Relaxed structures: P3221 SiO2(10-10) on P63/mmc CuAlO2(11-20)

2 cells of SiO2(10-10) on 1 of CuAlO2(11-20), with [1-210] along [1-100]; the film is strained by +4.9% and +0.7% in the plane and −1.5% along its normal. The learned potential PET-MAD placed the film on the substrate, for up to three pairs of terminations. DFT then relaxed up to 6 Å on each side of the interface, with the rest of the substrate held and the rest of the film rigid, and the same atoms of each slab alone.

The interface (26 Al, 26 Cu, 112 O and 30 Si atoms), relaxed in r2SCAN+rVV10:
194
Lattice="4.9078 0 0 0 11.297 0 0 0 51.84" pbc="T T F"
O 3.458 0.955 6.775
Cu 3.478 2.82 6.845
O 3.457 4.684 6.78
O 1.452 6.603 6.777
Cu 1.434 8.467 6.847
O 1.451 10.332 6.782
Al 0 5.644 7.032
Al 0.001 11.294 7.033
Al 2.454 5.647 8.113
Al 2.454 11.295 8.111
O 0.875 0.986 8.265
Cu 0.852 2.822 8.316
O 0.873 4.658 8.268
O 4.035 6.635 8.265
Cu 4.055 8.471 8.317
O 4.035 10.308 8.267
O 3.286 0.959 9.644
O 3.285 4.687 9.645
O 1.622 6.607 9.645
O 1.622 10.338 9.645
Al 4.907 -0.001 9.71
Cu 3.289 2.823 9.655
Al 4.907 5.649 9.711
Cu 1.621 8.473 9.655
Al 2.454 0 11.06
O 0.822 0.966 11.093
Cu 0.823 2.824 11.092
O 0.821 4.681 11.094
Al 2.454 5.649 11.06
O 4.088 6.616 11.094
Cu 4.088 8.473 11.093
O 4.087 10.33 11.093
Al 0 0 12.503
O 3.272 0.963 12.503
Cu 3.272 2.824 12.503
O 3.272 4.686 12.503
Al 0 5.649 12.503
O 1.636 6.611 12.503
Cu 1.636 8.473 12.503
O 1.636 10.334 12.503
Al 2.454 0 13.92
O 0.818 0.963 13.92
Cu 0.818 2.824 13.92
O 0.818 4.686 13.92
Al 2.454 5.649 13.92
O 4.09 6.611 13.92
Cu 4.09 8.473 13.92
O 4.09 10.334 13.92
Al 0 0 15.337
O 3.272 0.963 15.337
Cu 3.272 2.824 15.337
O 3.272 4.686 15.337
Al 0 5.649 15.337
O 1.636 6.611 15.337
Cu 1.636 8.473 15.337
O 1.636 10.334 15.337
Al 2.454 0 16.753
O 0.818 0.963 16.753
Cu 0.818 2.824 16.753
O 0.818 4.686 16.753
Al 2.454 5.649 16.753
O 4.09 6.611 16.753
Cu 4.09 8.473 16.753
O 4.09 10.334 16.753
Al 0 0 18.17
O 3.272 0.963 18.17
Cu 3.272 2.824 18.17
O 3.272 4.686 18.17
Al 0 5.649 18.17
O 1.636 6.611 18.17
Cu 1.636 8.473 18.17
O 1.636 10.334 18.17
Al 2.466 0.02 19.595
O 0.832 0.976 19.569
Cu 0.818 2.837 19.585
O 0.803 4.695 19.61
Al 2.441 5.668 19.587
O 4.075 6.625 19.562
Cu 4.09 8.486 19.587
O 4.106 10.34 19.618
O 3.307 1.012 20.94
O 1.598 6.678 20.931
Al 0.022 0.059 21.011
Cu 3.275 2.884 20.981
Al 4.882 5.705 21.001
Cu 1.629 8.542 20.984
O 3.238 4.751 21.073
O 1.665 10.401 21.083
O 0.884 1.11 22.34
O 4.019 6.756 22.32
Cu 0.853 2.991 22.354
Al 2.391 5.845 22.429
Cu 4.08 8.639 22.391
Al 2.501 0.169 22.466
O 0.775 4.84 22.514
O 4.149 10.498 22.571
Cu 3.321 3.085 23.545
O 3.269 1.273 23.612
Cu 1.651 8.654 23.575
O 1.607 6.835 23.674
Al 4.872 0.537 23.781
Al 4.885 6.135 23.796
O 3.36 4.944 24.139
O 1.728 10.529 24.076
O 4.35 7.281 24.994
O 0.383 1.574 25.101
O 1.2 4.031 25.468
Si 2.678 4.687 25.668
Si 1.89 10.207 25.733
O 0.352 9.727 25.939
Si 0.233 2.826 26.061
Si 4.401 8.351 26.15
O 2.884 9.008 26.227
O 3.696 3.58 26.299
O 2.281 0.234 26.587
O 2.398 5.987 26.604
O 0.253 7.616 27.409
O 0.683 2.247 27.507
Si 1.422 6.548 27.805
Si 1.545 0.915 27.874
O 0.686 5.236 28.409
O 0.654 10.992 28.459
O 2.414 7.235 28.89
O 2.59 1.494 28.966
O 3.625 9.525 29.546
O 3.604 3.903 29.567
Si 0.144 4.583 29.783
Si 0.148 10.242 29.793
Si 2.597 2.721 30.039
Si 2.597 8.37 30.039
O 1.154 3.416 30.271
O 1.154 9.064 30.271
O 0.06 0.151 30.863
O 0.06 5.8 30.863
O 3.109 2.032 31.41
O 3.109 7.68 31.41
Si 4.033 0.832 31.989
Si 4.033 6.481 31.989
O 3.109 5.282 32.573
O 3.109 10.931 32.573
O 0.059 1.515 33.114
O 0.059 7.164 33.114
O 1.154 3.895 33.709
O 1.154 9.543 33.709
Si 2.596 4.591 33.944
Si 2.596 10.239 33.944
Si 0.143 2.721 34.196
Si 0.143 8.37 34.196
O 3.608 3.416 34.428
O 3.608 9.064 34.428
O 2.514 0.151 35.021
O 2.514 5.8 35.021
O 0.655 2.032 35.568
O 0.655 7.68 35.568
Si 1.579 0.832 36.147
Si 1.579 6.481 36.147
O 0.655 5.282 36.73
O 0.655 10.931 36.73
O 2.513 1.515 37.272
O 2.513 7.164 37.272
O 3.608 3.895 37.866
O 3.608 9.543 37.866
Si 0.142 4.591 38.101
Si 0.142 10.239 38.101
Si 2.597 2.721 38.353
Si 2.597 8.37 38.353
O 1.154 3.416 38.585
O 1.154 9.064 38.585
O 0.06 0.151 39.178
O 0.06 5.8 39.178
O 3.12 2.036 39.721
O 3.12 7.684 39.721
Si 4.018 0.82 40.302
Si 4.018 6.469 40.302
O 3.091 5.279 40.883
O 3.091 10.928 40.883
O 0.025 1.455 41.474
O 0.025 7.104 41.474
O 1.171 3.816 41.903
O 1.171 9.464 41.903
Si 2.578 4.541 42.222
Si 2.578 10.189 42.222
Si 0.15 2.716 42.497
Si 0.15 8.364 42.497
O 3.631 3.427 42.718
O 3.631 9.076 42.718
O 2.328 0.055 43.333
O 2.328 5.704 43.333
O 0.732 2.059 43.864
O 0.732 7.707 43.864
Si 1.047 0.515 44.197
Si 1.047 6.164 44.197
O 0.212 5.26 45.073
O 0.212 10.909 45.073

The strained slab of P3221 SiO2(10-10) alone (60 O and 30 Si atoms), relaxed in r2SCAN+rVV10:
90
Lattice="4.9078 0 0 0 11.297 0 0 0 34.56" pbc="T T F"
O 0.684 2.125 6.921
O 4.216 6.484 7.599
O 2.449 4.07 7.764
O 0.937 8.957 7.819
Si 1.102 3.067 8.045
Si 3.606 5.019 8.324
Si 4.764 7.764 8.398
O 0.038 4.227 8.635
Si 2.163 9.601 8.611
O 3.467 8.735 8.716
O 2.293 11.001 9.297
O 1.287 2.172 9.519
O 2.92 5.76 9.622
O 0.723 7.404 9.715
Si 1.635 0.884 10.363
Si 1.719 6.344 10.481
O 0.581 11.094 11.041
O 0.765 5.231 11.104
O 2.537 1.472 11.606
O 2.485 7.235 11.58
O 3.622 3.905 12.188
O 3.64 9.542 12.158
Si 0.155 4.594 12.435
Si 0.16 10.287 12.399
Si 2.606 2.738 12.674
Si 2.606 8.387 12.674
O 1.163 3.433 12.906
O 1.163 9.081 12.906
O 0.07 0.169 13.499
O 0.07 5.817 13.499
O 3.118 2.049 14.046
O 3.118 7.697 14.046
Si 4.042 0.849 14.624
Si 4.042 6.498 14.624
O 3.119 5.299 15.208
O 3.119 10.948 15.208
O 0.069 1.532 15.75
O 0.069 7.181 15.75
O 1.164 3.912 16.345
O 1.164 9.56 16.345
Si 2.605 4.608 16.579
Si 2.605 10.256 16.579
Si 0.152 2.738 16.831
Si 0.152 8.387 16.831
O 3.617 3.433 17.064
O 3.617 9.081 17.064
O 2.523 0.169 17.656
O 2.523 5.817 17.656
O 0.664 2.049 18.203
O 0.664 7.697 18.203
Si 1.588 0.849 18.782
Si 1.588 6.498 18.782
O 0.665 5.299 19.366
O 0.665 10.948 19.366
O 2.523 1.532 19.907
O 2.523 7.181 19.907
O 3.618 3.912 20.502
O 3.618 9.56 20.502
Si 0.151 4.608 20.736
Si 0.151 10.256 20.736
Si 2.606 2.738 20.989
Si 2.606 8.387 20.989
O 1.163 3.433 21.221
O 1.163 9.081 21.221
O 0.07 0.169 21.813
O 0.07 5.817 21.813
O 3.13 2.053 22.357
O 3.13 7.701 22.357
Si 4.028 0.837 22.938
Si 4.028 6.486 22.938
O 3.1 5.296 23.519
O 3.1 10.945 23.519
O 0.035 1.472 24.109
O 0.035 7.12 24.109
O 1.18 3.833 24.538
O 1.18 9.481 24.538
Si 2.588 4.558 24.858
Si 2.588 10.206 24.858
Si 0.159 2.733 25.133
Si 0.159 8.382 25.133
O 3.641 3.444 25.354
O 3.641 9.093 25.354
O 2.337 0.072 25.969
O 2.337 5.721 25.969
O 0.741 2.076 26.499
O 0.741 7.724 26.499
Si 1.056 0.532 26.832
Si 1.056 6.181 26.832
O 0.221 5.277 27.708
O 0.221 10.926 27.708

The interface (26 Al, 26 Cu, 112 O and 30 Si atoms), relaxed in r2SCAN+rVV10:
194
Lattice="4.9078 0 0 0 11.297 0 0 0 51.84" pbc="T T F"
O 3.458 0.955 6.739
O 3.457 4.684 6.744
O 1.452 6.603 6.741
O 1.451 10.332 6.746
Cu 3.478 2.82 6.809
Cu 1.434 8.467 6.812
Al 0 5.644 6.997
Al 0.001 11.294 6.998
Al 2.454 5.647 8.077
Al 2.454 11.295 8.076
O 0.875 0.986 8.229
O 0.873 4.658 8.233
O 4.035 6.635 8.23
O 4.035 10.308 8.231
Cu 0.852 2.822 8.281
Cu 4.055 8.471 8.281
O 3.286 0.959 9.608
Cu 3.289 2.823 9.619
O 3.285 4.687 9.61
O 1.622 6.607 9.609
Cu 1.621 8.473 9.619
O 1.622 10.338 9.609
Al 4.907 -0.001 9.674
Al 4.907 5.649 9.675
Al 2.454 0 11.024
Al 2.454 5.649 11.024
O 0.822 0.966 11.057
Cu 0.823 2.824 11.057
O 0.821 4.681 11.058
O 4.088 6.616 11.058
Cu 4.088 8.473 11.057
O 4.087 10.33 11.057
Al 0 0 12.467
O 3.272 0.963 12.467
Cu 3.272 2.824 12.467
O 3.272 4.686 12.467
Al 0 5.649 12.467
O 1.636 6.611 12.467
Cu 1.636 8.473 12.467
O 1.636 10.334 12.467
Al 2.454 0 13.884
O 0.818 0.963 13.884
Cu 0.818 2.824 13.884
O 0.818 4.686 13.884
Al 2.454 5.649 13.884
O 4.09 6.611 13.884
Cu 4.09 8.473 13.884
O 4.09 10.334 13.884
Al 0 0 15.301
O 3.272 0.963 15.301
Cu 3.272 2.824 15.301
O 3.272 4.686 15.301
Al 0 5.649 15.301
O 1.636 6.611 15.301
Cu 1.636 8.473 15.301
O 1.636 10.334 15.301
Al 2.454 0 16.718
O 0.818 0.963 16.718
Cu 0.818 2.824 16.718
O 0.818 4.686 16.718
Al 2.454 5.649 16.718
O 4.09 6.611 16.718
Cu 4.09 8.473 16.718
O 4.09 10.334 16.718
Al 0 0 18.134
O 3.272 0.963 18.134
Cu 3.272 2.824 18.134
O 3.272 4.686 18.134
Al 0 5.649 18.134
O 1.636 6.611 18.134
Cu 1.636 8.473 18.134
O 1.636 10.334 18.134
O 0.851 0.97 19.548
Cu 0.815 2.827 19.544
Al 2.487 0.006 19.557
O 0.782 4.681 19.556
Al 2.42 5.65 19.552
O 4.055 6.617 19.551
Cu 4.09 8.477 19.561
O 4.125 10.333 19.568
O 3.346 0.986 20.934
O 1.562 6.636 20.906
Al 0.07 0.014 20.967
Cu 3.279 2.855 20.972
O 3.204 4.722 21.018
Al 4.842 5.671 20.96
Cu 1.635 8.506 20.957
O 1.709 10.374 21.009
Cu 0.836 2.883 22.316
Al 2.564 0.095 22.417
O 0.936 1.029 22.392
O 0.72 4.721 22.392
Al 2.327 5.774 22.401
O 3.964 6.645 22.43
Cu 4.127 8.534 22.39
O 4.234 10.415 22.461
O 1.431 6.784 23.586
Cu 1.702 8.531 23.556
Al 4.867 0.334 23.74
O 3.354 1.174 23.66
Cu 3.272 2.958 23.652
Al 4.87 5.75 23.755
O 2.035 10.317 23.852
O 3.037 4.786 24.008
O 0.532 5.151 25.272
O 0.553 0.286 25.364
Si 2.08 4.795 25.441
Si 1.832 10.633 25.473
O 1.54 9.116 26.017
O 1.947 3.282 26.064
O 2.954 5.764 26.371
O 3.018 11.278 26.351
O 4.476 2.176 27.106
O 4.453 7.789 27.13
Si 1.046 2.808 27.355
Si 0.966 8.507 27.405
Si 3.387 1.04 27.538
Si 3.346 6.705 27.61
O 1.993 1.697 28.041
O 1.995 7.46 28.063
O 0.893 4.105 28.328
O 0.867 9.779 28.379
O 3.908 0.247 28.84
O 3.886 5.86 28.863
Si 4.857 4.729 29.483
Si 4.824 10.411 29.506
O 3.954 3.527 30.087
O 3.923 9.196 30.088
O 0.859 5.439 30.623
O 0.859 11.087 30.623
O 1.954 2.17 31.218
O 1.954 7.818 31.218
Si 3.395 2.866 31.453
Si 3.395 8.514 31.453
Si 0.942 0.996 31.705
Si 0.942 6.645 31.705
O 4.407 1.691 31.937
O 4.407 7.339 31.937
O 3.314 4.075 32.53
O 3.314 9.724 32.53
O 1.455 0.307 33.077
O 1.455 5.955 33.077
Si 2.378 4.756 33.656
Si 2.378 10.404 33.656
O 1.455 3.557 34.24
O 1.455 9.206 34.24
O 3.313 5.439 34.781
O 3.313 11.087 34.781
O 4.408 2.17 35.376
O 4.408 7.818 35.376
Si 0.941 2.866 35.61
Si 0.941 8.514 35.61
Si 3.396 0.996 35.863
Si 3.396 6.645 35.863
O 1.954 1.691 36.095
O 1.954 7.339 36.095
O 0.86 4.075 36.688
O 0.86 9.724 36.688
O 3.909 0.307 37.234
O 3.909 5.955 37.234
Si 4.832 4.756 37.813
Si 4.832 10.404 37.813
O 3.909 3.557 38.397
O 3.909 9.206 38.397
O 0.859 5.439 38.938
O 0.859 11.087 38.938
O 1.954 2.17 39.533
O 1.954 7.818 39.533
Si 3.395 2.866 39.768
Si 3.395 8.514 39.768
Si 0.943 0.994 40.017
Si 0.943 6.643 40.017
O 4.414 1.704 40.27
O 4.414 7.352 40.27
O 3.313 4.067 40.859
O 3.313 9.715 40.859
O 1.444 0.276 41.375
O 1.444 5.925 41.375
Si 2.34 4.721 41.977
Si 2.34 10.37 41.977
O 1.532 3.507 42.624
O 1.532 9.156 42.624
O 3.276 5.473 43.101
O 3.276 11.121 43.101
O 0.081 1.718 43.744
O 0.081 7.367 43.744
Si 3.543 1.169 43.867
Si 3.543 6.818 43.867
Si 1.106 2.999 44.151
Si 1.106 8.647 44.151
O 2.438 2.02 44.564
O 2.438 7.668 44.564
O 0.602 4.07 45.11
O 0.602 9.718 45.11

The strained slab of P3221 SiO2(10-10) alone (60 O and 30 Si atoms), relaxed in r2SCAN+rVV10:
90
Lattice="4.9078 0 0 0 11.297 0 0 0 33.6" pbc="T T F"
O 0.938 0.425 6.921
O 0.937 6.074 6.924
Si 1.828 5.089 7.646
Si 1.828 10.737 7.645
O 1.537 3.527 7.902
O 1.537 9.175 7.902
O 3.161 5.504 8.451
O 3.161 11.152 8.451
O 4.431 2.166 9.064
O 4.431 7.814 9.065
Si 0.961 2.855 9.263
Si 0.961 8.503 9.264
Si 3.394 1.035 9.548
Si 3.394 6.684 9.548
O 1.979 1.753 9.86
O 1.979 7.402 9.86
O 0.842 4.12 10.291
O 0.842 9.769 10.291
O 3.904 0.301 10.893
O 3.904 5.949 10.893
Si 4.834 4.756 11.464
Si 4.834 10.405 11.464
O 3.935 3.542 12.053
O 3.935 9.19 12.053
O 0.871 5.43 12.591
O 0.871 11.079 12.591
O 1.966 2.161 13.186
O 1.966 7.81 13.186
Si 3.407 2.857 13.42
Si 3.407 8.506 13.42
Si 0.955 0.988 13.673
Si 0.955 6.636 13.673
O 4.42 1.682 13.905
O 4.42 7.33 13.905
O 3.326 4.066 14.497
O 3.326 9.715 14.497
O 1.467 0.298 15.044
O 1.467 5.947 15.044
Si 2.391 4.747 15.623
Si 2.391 10.396 15.623
O 1.467 3.548 16.207
O 1.467 9.197 16.207
O 3.325 5.43 16.748
O 3.325 11.079 16.748
O 4.42 2.161 17.343
O 4.42 7.81 17.343
Si 0.954 2.857 17.578
Si 0.954 8.506 17.578
Si 3.408 0.988 17.83
Si 3.408 6.636 17.83
O 1.966 1.682 18.062
O 1.966 7.33 18.062
O 0.872 4.066 18.655
O 0.872 9.715 18.655
O 3.921 0.298 19.202
O 3.921 5.947 19.202
Si 4.845 4.747 19.78
Si 4.845 10.396 19.78
O 3.921 3.548 20.364
O 3.921 9.197 20.364
O 0.871 5.43 20.905
O 0.871 11.079 20.905
O 1.966 2.161 21.5
O 1.966 7.81 21.5
Si 3.407 2.857 21.735
Si 3.407 8.506 21.735
Si 0.955 0.985 21.985
Si 0.955 6.634 21.985
O 4.426 1.695 22.237
O 4.426 7.343 22.237
O 3.325 4.058 22.827
O 3.325 9.707 22.827
O 1.456 0.268 23.342
O 1.456 5.916 23.342
Si 2.353 4.713 23.945
Si 2.353 10.361 23.945
O 1.544 3.498 24.591
O 1.544 9.147 24.591
O 3.288 5.464 25.068
O 3.288 11.113 25.068
O 0.093 1.709 25.712
O 0.093 7.358 25.712
Si 3.555 1.16 25.834
Si 3.555 6.809 25.834
Si 1.118 2.99 26.118
Si 1.118 8.639 26.118
O 2.45 2.011 26.531
O 2.45 7.659 26.531
O 0.614 4.061 27.078
O 0.614 9.71 27.078
